Relaxed structures from a DFT study of Ir on Cu's site at the 1/2⟨110⟩ edge dislocation in Cu (Fm-3m)

They can include metastable forms and reference structures, such as a clean host or a free molecule. Learned potentials proposed many of the starting structures, and made any amorphous part.

The defect in the dipole's cell (Cu743Ir), relaxed in PBEsol with the first 506 atoms held:
744
Lattice="39.2928 0 0 0.0652 24.6673 2.1821 0 0 8.7284" pbc="T T T"
Cu 5.089 1.185 0.643
Cu 7.713 1.241 0.63
Cu 12.999 1.242 0.629
Cu 15.63 1.194 0.639
Cu 10.354 1.254 0.627
Cu 18.799 7.198 0.646
Cu 36.534 0.855 0.705
Cu 39.145 0.963 0.687
Cu 2.47 1.083 0.664
Cu 4.413 7.314 0.707
Cu 16.393 7.328 0.745
Cu 6.801 7.376 0.841
Cu 14.007 7.36 0.882
Cu 9.194 7.347 0.952
Cu 11.606 7.337 0.968
Cu 11.69 3.262 1.247
Cu 1.09 3.043 1.344
Cu 19.637 3.057 1.338
Cu 3.714 3.163 1.313
Cu 6.355 3.248 1.277
Cu 14.358 3.248 1.267
Cu 17.007 3.177 1.303
Cu 9.016 3.266 1.251
Cu 25.071 9.005 1.345
Cu 27.552 8.967 1.328
Cu 30.038 8.955 1.322
Cu 32.524 8.962 1.328
Cu 35.009 8.998 1.342
Cu 32.599 2.797 1.386
Cu 35.184 2.846 1.381
Cu 37.776 2.931 1.367
Cu 22.6 9.085 1.366
Cu 37.483 9.075 1.36
Cu 0.648 9.191 1.385
Cu 20.147 9.207 1.397
Cu 3.089 9.328 1.43
Cu 17.708 9.346 1.448
Cu 37.361 15.303 1.44
Cu 5.526 9.432 1.498
Cu 15.269 9.433 1.52
Cu 0.508 15.44 1.487
Cu 2.964 15.559 1.514
Cu 5.437 15.64 1.531
Cu 15.375 15.643 1.532
Cu 7.921 15.679 1.546
Cu 12.893 15.679 1.548
Cu 10.399 9.442 1.607
Cu 12.832 9.444 1.587
Cu 7.966 9.455 1.571
Cu 10.407 15.689 1.554
Cu 10.356 5.27 1.825
Cu 13.034 5.269 1.841
Cu 4.961 5.233 1.935
Cu 15.742 5.24 1.909
Cu 7.671 5.276 1.856
Cu 21.044 5.02 2.031
Cu 38.989 5.01 2.039
Cu 2.3 5.124 2.001
Cu 18.425 5.138 1.986
Cu 28.745 4.833 2.072
Cu 31.298 4.831 2.073
Cu 23.625 4.925 2.056
Cu 26.189 4.862 2.068
Cu 33.853 4.858 2.071
Cu 36.414 4.918 2.061
Cu 33.744 11.046 2.075
Cu 36.209 11.102 2.103
Cu 38.665 11.208 2.132
Cu 1.818 11.341 2.164
Cu 18.982 11.357 2.171
Cu 4.266 11.46 2.203
Cu 6.72 11.522 2.248
Cu 16.533 11.468 2.212
Cu 36.041 17.319 2.158
Cu 38.456 17.451 2.243
Cu 35.344 23.451 2.234
Cu 37.963 23.549 2.213
Cu 1.288 23.669 2.191
Cu 3.9 23.779 2.171
Cu 16.947 23.789 2.17
Cu 6.506 23.856 2.16
Cu 9.114 23.892 2.158
Cu 11.727 23.894 2.159
Cu 14.338 23.862 2.16
Cu 9.175 11.532 2.286
Cu 11.625 11.528 2.291
Cu 14.078 11.518 2.26
Cu 1.626 17.575 2.27
Cu 4.123 17.67 2.273
Cu 6.636 17.729 2.274
Cu 14.188 17.732 2.275
Cu 9.154 17.755 2.276
Cu 11.671 17.755 2.277
Cu 3.779 1.138 2.835
Cu 6.399 1.22 2.817
Cu 14.316 1.224 2.814
Cu 16.941 1.15 2.831
Cu 9.031 1.251 2.81
Cu 11.678 1.251 2.809
Cu 24.998 6.94 2.784
Cu 27.512 6.899 2.781
Cu 30.03 6.886 2.78
Cu 32.547 6.896 2.782
Cu 35.064 6.934 2.784
Cu 22.495 7.017 2.787
Cu 37.572 7.008 2.784
Cu 0.765 7.115 2.794
Cu 20.02 7.13 2.805
Cu 3.209 7.248 2.841
Cu 34.956 13.138 2.828
Cu 35.231 0.814 2.894
Cu 37.838 0.906 2.879
Cu 1.16 1.023 2.858
Cu 17.591 7.269 2.869
Cu 37.408 13.226 2.871
Cu 0.561 13.357 2.907
Cu 3.01 13.484 2.937
Cu 17.794 13.494 2.938
Cu 5.608 7.36 2.953
Cu 15.2 7.36 2.996
Cu 5.47 13.57 2.965
Cu 7.936 13.607 2.993
Cu 10.403 13.612 3.007
Cu 12.869 13.604 2.997
Cu 15.334 13.572 2.97
Cu 0.148 19.567 3.039
Cu 2.738 19.674 3.008
Cu 5.306 19.753 2.991
Cu 7.864 19.8 2.985
Cu 10.417 19.815 2.985
Cu 12.971 19.803 2.987
Cu 15.529 19.76 2.993
Cu 12.81 7.347 3.118
Cu 7.995 7.365 3.088
Cu 36.807 19.45 3.092
Cu 10.399 7.336 3.155
Cu 7.683 3.263 3.444
Cu 10.353 3.264 3.428
Cu 13.026 3.259 3.437
Cu 39.077 2.984 3.539
Cu 2.4 3.104 3.512
Cu 18.324 3.12 3.504
Cu 5.032 3.214 3.477
Cu 15.685 3.222 3.467
Cu 23.833 9.04 3.537
Cu 26.311 8.982 3.518
Cu 28.795 8.958 3.506
Cu 31.281 8.956 3.506
Cu 33.767 8.975 3.517
Cu 36.248 9.031 3.533
Cu 33.891 2.817 3.567
Cu 36.479 2.884 3.558
Cu 21.371 9.142 3.562
Cu 38.715 9.129 3.553
Cu 1.87 9.259 3.587
Cu 18.926 9.278 3.602
Cu 4.307 9.389 3.643
Cu 36.143 15.245 3.589
Cu 38.58 15.371 3.648
Cu 14.05 9.445 3.74
Cu 16.489 9.4 3.664
Cu 6.747 9.452 3.719
Cu 1.733 15.503 3.684
Cu 4.199 15.605 3.705
Cu 16.613 15.611 3.704
Cu 6.678 15.664 3.721
Cu 9.164 15.687 3.733
Cu 11.65 15.686 3.735
Cu 14.135 15.665 3.723
Cu 38.032 21.527 3.731
Cu 1.356 21.648 3.703
Cu 3.956 21.751 3.683
Cu 6.545 21.821 3.673
Cu 14.296 21.827 3.674
Cu 9.128 21.856 3.671
Cu 11.711 21.858 3.672
Cu 9.183 9.448 3.778
Cu 11.615 9.441 3.786
Cu 9.018 5.274 4.016
Cu 11.693 5.269 4.009
Cu 17.093 5.196 4.133
Cu 6.315 5.265 4.074
Cu 14.385 5.262 4.051
Cu 24.909 4.889 4.246
Cu 35.132 4.884 4.25
Cu 22.338 4.968 4.228
Cu 37.699 4.961 4.234
Cu 0.993 5.065 4.204
Cu 19.741 5.077 4.194
Cu 3.622 5.183 4.154
Cu 32.511 11.035 4.245
Cu 27.468 4.844 4.253
Cu 30.021 4.828 4.255
Cu 32.575 4.841 4.255
Cu 34.978 11.068 4.271
Cu 37.438 11.149 4.3
Cu 0.595 11.273 4.329
Cu 5.203 23.822 4.347
Cu 15.642 23.831 4.346
Cu 7.809 23.879 4.34
Cu 10.42 23.897 4.341
Cu 13.033 23.882 4.341
Cu 3.041 11.406 4.365
Cu 17.758 11.419 4.373
Cu 5.492 11.499 4.407
Cu 15.305 11.501 4.418
Cu 37.243 17.382 4.391
Cu 0.389 17.517 4.444
Cu 36.653 23.495 4.406
Cu 39.272 23.609 4.384
Cu 2.595 23.727 4.363
Cu 7.948 11.531 4.452
Cu 10.4 11.53 4.475
Cu 12.851 11.526 4.461
Cu 2.872 17.626 4.455
Cu 5.379 17.704 4.455
Cu 7.895 17.745 4.457
Cu 12.93 17.747 4.459
Cu 15.445 17.709 4.456
Cu 10.413 17.758 4.459
Cu 2.47 1.083 5.029
Cu 5.089 1.185 5.007
Cu 7.713 1.241 4.994
Cu 12.999 1.242 4.993
Cu 15.63 1.194 5.003
Cu 10.354 1.254 4.991
Cu 26.254 6.915 4.964
Cu 28.771 6.889 4.962
Cu 31.288 6.888 4.963
Cu 33.806 6.911 4.966
Cu 23.744 6.974 4.967
Cu 36.32 6.966 4.966
Cu 21.253 7.069 4.975
Cu 38.819 7.058 4.969
Cu 1.993 7.179 4.992
Cu 18.799 7.198 5.011
Cu 36.183 13.174 5.033
Cu 36.534 0.855 5.07
Cu 39.145 0.963 5.051
Cu 4.413 7.314 5.071
Cu 16.393 7.328 5.109
Cu 38.631 13.289 5.072
Cu 1.784 13.423 5.105
Cu 4.239 13.533 5.133
Cu 16.565 13.54 5.136
Cu 6.801 7.376 5.206
Cu 14.007 7.36 5.246
Cu 6.703 13.594 5.162
Cu 9.17 13.612 5.185
Cu 11.636 13.61 5.187
Cu 14.101 13.593 5.167
Cu 38.132 19.508 5.243
Cu 1.447 19.623 5.204
Cu 4.023 19.717 5.18
Cu 6.586 19.781 5.169
Cu 9.141 19.811 5.166
Cu 11.694 19.812 5.167
Cu 14.249 19.785 5.171
Cu 9.194 7.347 5.316
Cu 11.606 7.337 5.332
Cu 6.355 3.248 5.641
Cu 14.358 3.248 5.632
Cu 9.016 3.266 5.615
Cu 11.69 3.262 5.612
Cu 35.184 2.846 5.746
Cu 37.776 2.931 5.731
Cu 1.09 3.043 5.708
Cu 19.637 3.057 5.702
Cu 3.714 3.163 5.677
Cu 17.007 3.177 5.668
Cu 25.071 9.005 5.709
Cu 27.552 8.967 5.693
Cu 30.038 8.955 5.686
Cu 32.524 8.962 5.692
Cu 35.009 8.998 5.707
Cu 22.6 9.085 5.73
Cu 37.483 9.075 5.724
Cu 32.599 2.797 5.75
Cu 0.648 9.191 5.75
Cu 20.147 9.207 5.761
Cu 3.089 9.328 5.794
Cu 17.708 9.346 5.812
Cu 37.361 15.303 5.804
Cu 5.526 9.432 5.862
Cu 15.269 9.433 5.884
Cu 7.966 9.455 5.936
Cu 0.508 15.44 5.851
Cu 2.964 15.559 5.878
Cu 5.437 15.64 5.896
Cu 15.375 15.643 5.896
Cu 7.921 15.679 5.91
Cu 10.407 15.689 5.918
Cu 12.893 15.679 5.912
Cu 36.717 21.469 5.93
Cu 39.343 21.589 5.898
Cu 2.658 21.703 5.874
Cu 5.251 21.791 5.859
Cu 7.837 21.843 5.854
Cu 13.003 21.847 5.855
Cu 15.589 21.798 5.86
Cu 10.42 21.861 5.854
Cu 10.399 9.442 5.971
Cu 12.832 9.444 5.951
Cu 7.671 5.276 6.22
Cu 10.356 5.27 6.189
Cu 13.034 5.268 6.205
Cu 18.425 5.138 6.35
Cu 4.961 5.233 6.299
Cu 15.742 5.24 6.273
Cu 28.745 4.833 6.436
Cu 31.298 4.831 6.437
Cu 23.625 4.925 6.421
Cu 26.189 4.862 6.432
Cu 33.853 4.858 6.435
Cu 36.414 4.918 6.425
Cu 21.044 5.02 6.395
Cu 38.989 5.01 6.403
Cu 2.3 5.124 6.365
Cu 33.744 11.046 6.439
Cu 36.209 11.102 6.468
Cu 38.665 11.208 6.496
Cu 1.818 11.341 6.528
Cu 18.982 11.357 6.535
Cu 36.041 17.319 6.522
Cu 3.9 23.779 6.536
Cu 16.947 23.789 6.534
Cu 6.506 23.856 6.524
Cu 9.114 23.892 6.523
Cu 11.727 23.894 6.523
Cu 14.338 23.862 6.525
Cu 4.266 11.46 6.567
Cu 6.72 11.522 6.612
Cu 9.175 11.532 6.65
Cu 14.078 11.518 6.624
Cu 16.533 11.468 6.577
Cu 38.456 17.451 6.607
Cu 1.626 17.575 6.634
Cu 4.123 17.67 6.637
Cu 6.636 17.729 6.638
Cu 14.188 17.732 6.639
Cu 9.154 17.755 6.641
Cu 11.671 17.755 6.642
Cu 35.344 23.451 6.598
Cu 37.963 23.549 6.577
Cu 1.288 23.669 6.555
Cu 11.625 11.528 6.655
Cu 24.998 6.94 7.148
Cu 27.512 6.899 7.145
Cu 30.03 6.886 7.144
Cu 32.547 6.896 7.146
Cu 35.064 6.934 7.148
Cu 37.572 7.008 7.148
Cu 37.838 0.906 7.243
Cu 1.16 1.023 7.222
Cu 3.779 1.138 7.199
Cu 6.399 1.22 7.181
Cu 14.316 1.224 7.178
Cu 16.941 1.15 7.195
Cu 9.031 1.251 7.173
Cu 11.678 1.251 7.173
Cu 22.495 7.017 7.151
Cu 0.765 7.115 7.157
Cu 20.02 7.13 7.168
Cu 3.209 7.248 7.204
Cu 17.591 7.269 7.233
Cu 34.956 13.138 7.192
Cu 37.408 13.226 7.235
Cu 35.231 0.814 7.258
Cu 5.608 7.36 7.316
Cu 0.561 13.357 7.271
Cu 3.01 13.484 7.302
Cu 17.794 13.494 7.303
Cu 5.47 13.57 7.33
Cu 15.334 13.572 7.334
Cu 7.864 19.8 7.349
Cu 10.417 19.815 7.349
Cu 15.2 7.36 7.36
Cu 7.936 13.607 7.357
Cu 10.403 13.612 7.371
Cu 12.869 13.604 7.362
Cu 0.148 19.567 7.403
Cu 2.738 19.674 7.372
Cu 5.306 19.753 7.355
Cu 12.971 19.803 7.351
Cu 15.529 19.76 7.357
Cu 10.399 7.336 7.519
Cu 12.809 7.347 7.482
Cu 7.995 7.365 7.452
Cu 36.807 19.45 7.456
Cu 5.032 3.214 7.841
Cu 15.685 3.222 7.83
Cu 7.683 3.263 7.808
Cu 10.353 3.264 7.792
Cu 13.026 3.259 7.801
Cu 33.891 2.817 7.931
Cu 36.479 2.884 7.921
Cu 39.077 2.984 7.902
Cu 2.4 3.104 7.875
Cu 18.324 3.12 7.868
Cu 23.833 9.04 7.901
Cu 26.311 8.982 7.882
Cu 28.795 8.958 7.869
Cu 31.281 8.956 7.869
Cu 33.767 8.975 7.881
Cu 36.248 9.031 7.896
Cu 21.371 9.142 7.926
Cu 38.715 9.129 7.917
Cu 1.87 9.259 7.951
Cu 18.926 9.278 7.965
Cu 4.307 9.389 8.007
Cu 16.489 9.4 8.028
Cu 36.143 15.245 7.954
Cu 38.58 15.371 8.013
Cu 1.733 15.503 8.049
Cu 3.956 21.751 8.048
Cu 6.545 21.821 8.037
Cu 14.296 21.827 8.038
Cu 9.128 21.856 8.036
Cu 11.711 21.858 8.036
Cu 9.183 9.448 8.142
Cu 14.05 9.445 8.104
Cu 6.747 9.452 8.083
Cu 4.199 15.605 8.07
Cu 16.613 15.611 8.069
Cu 6.678 15.664 8.086
Cu 9.164 15.687 8.098
Cu 11.65 15.686 8.099
Cu 14.135 15.665 8.088
Cu 38.032 21.527 8.095
Cu 1.356 21.648 8.067
Cu 11.615 9.441 8.15
Cu 6.315 5.265 8.438
Cu 9.018 5.274 8.38
Cu 11.693 5.269 8.373
Cu 14.385 5.262 8.414
Cu 3.622 5.183 8.518
Cu 17.093 5.196 8.497
Cu 27.468 4.844 8.616
Cu 30.021 4.828 8.618
Cu 32.575 4.841 8.619
Cu 24.909 4.889 8.609
Cu 35.132 4.884 8.613
Cu 22.338 4.968 8.592
Cu 37.699 4.961 8.597
Cu 0.993 5.065 8.568
Cu 19.741 5.077 8.558
Cu 32.511 11.035 8.608
Cu 34.978 11.068 8.635
Cu 37.438 11.149 8.663
Cu 0.595 11.273 8.693
Cu 3.041 11.406 8.729
Cu 17.758 11.419 8.737
Cu 39.272 23.609 8.749
Cu 2.595 23.727 8.727
Cu 5.203 23.822 8.711
Cu 15.642 23.831 8.711
Cu 7.809 23.879 8.705
Cu 10.42 23.897 8.706
Cu 13.033 23.882 8.706
Cu 5.492 11.499 8.771
Cu 7.948 11.531 8.816
Cu 10.4 11.53 8.839
Cu 12.851 11.526 8.825
Cu 15.305 11.501 8.782
Cu 37.243 17.382 8.756
Cu 0.389 17.517 8.809
Cu 2.872 17.626 8.82
Cu 5.379 17.704 8.82
Cu 7.895 17.745 8.822
Cu 12.93 17.747 8.823
Cu 15.445 17.709 8.821
Cu 10.413 17.758 8.824
Cu 36.653 23.495 8.771
Cu 26.254 6.915 9.328
Cu 28.771 6.889 9.326
Cu 31.288 6.888 9.327
Cu 33.806 6.911 9.329
Cu 23.744 6.974 9.331
Cu 36.32 6.966 9.33
Cu 21.253 7.069 9.338
Cu 38.819 7.058 9.332
Cu 1.993 7.179 9.356
Cu 36.183 13.174 9.398
Cu 38.631 13.289 9.437
Cu 1.784 13.423 9.47
Cu 4.239 13.533 9.498
Cu 16.565 13.54 9.501
Cu 6.703 13.594 9.527
Cu 9.17 13.612 9.549
Cu 14.101 13.593 9.532
Cu 4.023 19.717 9.545
Cu 6.586 19.781 9.534
Cu 9.141 19.811 9.531
Cu 11.694 19.812 9.532
Cu 14.249 19.785 9.536
Cu 11.636 13.61 9.552
Cu 38.132 19.508 9.608
Cu 1.447 19.623 9.568
Cu 2.658 21.703 10.239
Cu 5.251 21.791 10.224
Cu 7.837 21.843 10.218
Cu 13.003 21.847 10.22
Cu 15.589 21.798 10.224
Cu 10.42 21.861 10.219
Cu 36.717 21.469 10.295
Cu 39.343 21.589 10.263
Cu 31.318 0.748 0.715
Cu 26.096 0.793 0.711
Cu 28.707 0.754 0.713
Cu 33.927 0.782 0.715
Cu 23.485 0.869 0.701
Cu 20.87 0.977 0.683
Cu 18.25 1.097 0.66
Cu 27.434 2.802 1.383
Cu 30.017 2.784 1.384
Cu 22.249 2.943 1.362
Cu 24.846 2.855 1.377
Cu 25.18 15.2 1.368
Cu 34.924 15.206 1.369
Cu 22.749 15.321 1.443
Cu 20.305 15.452 1.485
Cu 17.849 15.569 1.512
Cu 28.861 17.301 1.909
Cu 31.264 17.3 1.917
Cu 26.477 17.217 1.996
Cu 33.656 17.269 2.019
Cu 26.346 11.05 2.078
Cu 28.812 11.031 2.055
Cu 31.278 11.031 2.054
Cu 23.881 11.109 2.108
Cu 21.427 11.22 2.137
Cu 24.09 17.345 2.164
Cu 21.664 17.463 2.242
Cu 27.433 23.411 2.239
Cu 30.073 23.389 2.245
Cu 32.717 23.399 2.244
Cu 24.798 23.468 2.228
Cu 22.176 23.565 2.212
Cu 19.558 23.683 2.189
Cu 19.197 17.585 2.267
Cu 16.7 17.677 2.273
Cu 25.142 13.138 2.83
Cu 27.6 13.11 2.785
Cu 30.05 13.113 2.764
Cu 32.501 13.112 2.784
Cu 24.79 0.825 2.889
Cu 27.401 0.767 2.895
Cu 30.016 0.75 2.897
Cu 32.625 0.762 2.898
Cu 22.175 0.923 2.876
Cu 19.559 1.039 2.855
Cu 22.689 13.234 2.872
Cu 20.245 13.372 2.908
Cu 20.69 19.58 3.042
Cu 18.097 19.684 3.009
Cu 23.318 19.474 3.096
Ir 26.016 19.367 3.175
Cu 28.722 19.379 3.221
Cu 31.397 19.371 3.223
Cu 34.105 19.376 3.173
Cu 20.944 2.999 3.534
Cu 26.403 15.18 3.513
Cu 28.836 15.203 3.456
Cu 31.268 15.198 3.457
Cu 33.704 15.19 3.512
Cu 26.14 2.823 3.563
Cu 28.725 2.787 3.567
Cu 31.309 2.787 3.568
Cu 23.55 2.893 3.553
Cu 23.958 15.243 3.588
Cu 21.525 15.384 3.647
Cu 19.078 15.514 3.682
Cu 22.091 21.547 3.731
Cu 19.481 21.661 3.705
Cu 16.882 21.76 3.683
Cu 27.414 21.411 3.803
Cu 30.076 21.384 3.807
Cu 32.745 21.379 3.796
Cu 35.399 21.421 3.765
Cu 24.715 21.464 3.773
Cu 27.639 17.296 4.133
Cu 30.053 17.309 4.082
Cu 32.461 17.284 4.139
Cu 27.579 11.038 4.246
Cu 30.045 11.031 4.233
Cu 25.113 11.072 4.275
Cu 22.652 11.159 4.304
Cu 20.204 11.289 4.336
Cu 25.254 17.236 4.3
Cu 34.847 17.279 4.273
Cu 22.865 17.392 4.392
Cu 20.431 17.528 4.44
Cu 26.113 23.435 4.419
Cu 28.756 23.401 4.428
Cu 31.402 23.394 4.429
Cu 34.033 23.419 4.422
Cu 23.48 23.517 4.406
Cu 20.862 23.626 4.384
Cu 18.25 23.74 4.361
Cu 17.952 17.636 4.453
Cu 20.869 0.976 5.047
Cu 18.249 1.098 5.025
Cu 26.371 13.12 4.989
Cu 28.824 13.114 4.952
Cu 31.274 13.113 4.951
Cu 33.729 13.119 4.986
Cu 23.914 13.176 5.035
Cu 28.705 0.749 5.077
Cu 26.095 0.788 5.074
Cu 31.32 0.75 5.08
Cu 33.929 0.783 5.08
Cu 23.486 0.864 5.065
Cu 21.467 13.302 5.073
Cu 19.02 13.437 5.106
Cu 21.984 19.521 5.247
Cu 19.382 19.635 5.205
Cu 16.809 19.726 5.182
Cu 24.637 19.403 5.331
Cu 35.466 19.403 5.312
Cu 27.401 19.379 5.406
Cu 30.077 19.375 5.412
Cu 32.757 19.368 5.385
Cu 30.053 15.203 5.63
Cu 27.433 2.801 5.747
Cu 30.016 2.782 5.749
Cu 22.25 2.941 5.726
Cu 24.846 2.853 5.741
Cu 25.179 15.198 5.741
Cu 27.62 15.196 5.659
Cu 32.486 15.19 5.66
Cu 34.924 15.206 5.734
Cu 22.743 15.312 5.803
Cu 20.304 15.451 5.849
Cu 17.848 15.568 5.877
Cu 23.407 21.483 5.931
Cu 20.785 21.603 5.901
Cu 18.18 21.714 5.875
Cu 26.06 21.396 5.958
Cu 28.745 21.387 5.99
Cu 31.413 21.379 5.988
Cu 34.076 21.392 5.965
Cu 28.853 17.303 6.274
Cu 31.263 17.3 6.279
Cu 28.811 11.034 6.419
Cu 31.278 11.031 6.417
Cu 26.345 11.051 6.442
Cu 26.456 17.272 6.389
Cu 33.656 17.269 6.384
Cu 23.882 11.109 6.473
Cu 21.428 11.222 6.502
Cu 24.064 17.318 6.53
Cu 21.653 17.462 6.606
Cu 19.194 17.586 6.633
Cu 16.7 17.677 6.637
Cu 27.428 23.402 6.602
Cu 30.079 23.392 6.611
Cu 32.72 23.401 6.61
Cu 24.8 23.458 6.59
Cu 22.174 23.563 6.576
Cu 19.555 23.684 6.555
Cu 27.598 13.116 7.149
Cu 30.051 13.113 7.127
Cu 32.502 13.111 7.147
Cu 22.179 0.918 7.239
Cu 19.56 1.037 7.218
Cu 25.142 13.141 7.197
Cu 22.69 13.238 7.237
Cu 30.012 0.745 7.26
Cu 24.791 0.823 7.252
Cu 27.4 0.766 7.257
Cu 32.624 0.761 7.262
Cu 20.245 13.371 7.272
Cu 20.68 19.58 7.405
Cu 18.095 19.684 7.374
Cu 26.019 19.383 7.53
Cu 34.109 19.376 7.536
Cu 23.315 19.46 7.46
Cu 28.733 19.372 7.586
Cu 31.413 19.37 7.589
Cu 28.842 15.195 7.818
Cu 31.271 15.196 7.82
Cu 26.14 2.823 7.926
Cu 28.725 2.787 7.93
Cu 31.308 2.785 7.931
Cu 23.549 2.893 7.917
Cu 20.945 2.997 7.897
Cu 26.403 15.192 7.878
Cu 33.704 15.19 7.877
Cu 23.961 15.25 7.958
Cu 21.525 15.383 8.012
Cu 19.079 15.515 8.047
Cu 16.883 21.761 8.049
Cu 24.735 21.434 8.12
Cu 35.398 21.422 8.131
Cu 22.098 21.54 8.096
Cu 19.481 21.662 8.068
Cu 27.395 21.381 8.15
Cu 30.074 21.378 8.172
Cu 32.747 21.38 8.161
Cu 30.062 17.306 8.446
Cu 27.658 17.277 8.492
Cu 32.464 17.283 8.504
Cu 27.579 11.037 8.609
Cu 30.046 11.029 8.596
Cu 25.112 11.072 8.64
Cu 25.267 17.282 8.633
Cu 34.849 17.278 8.637
Cu 22.652 11.161 8.668
Cu 20.205 11.29 8.7
Cu 20.866 23.623 8.747
Cu 18.25 23.74 8.726
Cu 22.871 17.392 8.759
Cu 20.433 17.529 8.807
Cu 17.95 17.636 8.818
Cu 26.113 23.425 8.781
Cu 28.749 23.391 8.788
Cu 31.399 23.391 8.792
Cu 34.033 23.42 8.788
Cu 23.489 23.508 8.766
Cu 28.828 13.105 9.314
Cu 31.276 13.112 9.316
Cu 26.37 13.116 9.351
Cu 33.729 13.119 9.351
Cu 23.913 13.179 9.4
Cu 21.468 13.306 9.438
Cu 19.02 13.437 9.47
Cu 16.81 19.726 9.546
Cu 21.992 19.521 9.611
Cu 19.386 19.635 9.57
Cu 24.65 19.42 9.655
Cu 27.387 19.363 9.726
Cu 35.465 19.404 9.677
Cu 30.069 19.373 9.774
Cu 32.754 19.368 9.753
Cu 27.628 15.173 10.019
Cu 30.055 15.2 9.995
Cu 32.486 15.19 10.026
Cu 18.183 21.714 10.24
Cu 26.063 21.412 10.317
Cu 28.736 21.381 10.342
Cu 34.073 21.391 10.33
Cu 23.408 21.491 10.288
Cu 20.789 21.601 10.263
Cu 31.409 21.377 10.351
